Relaxed crystal structures

SrLuCuTe3 (Cmcm), relaxed in PBE:
{"group": "Cmcm", "cell": {"a": 4.321, "b": 14.541, "c": 11.243}, "sites": [["Sr", "4c", 0, 0.2432, 0.25], ["Lu", "4a", 0, 0, 0], ["Cu", "4c", 0, 0.5298, 0.25], ["Te", "4c", 0, 0.9211, 0.25], ["Te", "8f", 0, 0.361, 0.5616]]}

CsCuZrTe3 (Cmcm), relaxed in PBE:
{"group": "Cmcm", "cell": {"a": 4.17, "b": 17.496, "c": 10.975}, "sites": [["Cs", "4c", 0, 0.2515, 0.25], ["Zr", "4a", 0, 0, 0], ["Cu", "4c", 0, 0.5285, 0.25], ["Te", "4c", 0, 0.9372, 0.25], ["Te", "8f", 0, 0.3868, 0.5547]]}

CsCeCuS3 (Cmcm), relaxed in PBE:
{"group": "Cmcm", "cell": {"a": 4.077, "b": 15.467, "c": 10.493}, "sites": [["Cs", "4c", 0, 0.2591, 0.25], ["Ce", "4a", 0, 0, 0], ["Cu", "4c", 0, 0.5321, 0.25], ["S", "4c", 0, 0.9478, 0.25], ["S", "8f", 0, 0.3889, 0.5635]]}

CsCeCuTe3 (Cmcm), relaxed in PBE:
{"group": "Cmcm", "cell": {"a": 4.446, "b": 17.253, "c": 11.571}, "sites": [["Cs", "4c", 0, 0.2561, 0.25], ["Ce", "4a", 0, 0, 0], ["Cu", "4c", 0, 0.5287, 0.25], ["Te", "4c", 0, 0.9402, 0.25], ["Te", "8f", 0, 0.3828, 0.565]]}

CsCuTe4 (Cmcm), relaxed in PBE:
{"group": "Cmcm", "cell": {"a": 4.469, "b": 15.679, "c": 12.334}, "sites": [["Cs", "4c", 0, 0.2681, 0.25], ["Te", "4a", 0, 0, 0], ["Cu", "4c", 0, 0.5603, 0.25], ["Te", "4c", 0, 0.9746, 0.25], ["Te", "8f", 0, 0.3735, 0.5523]]}
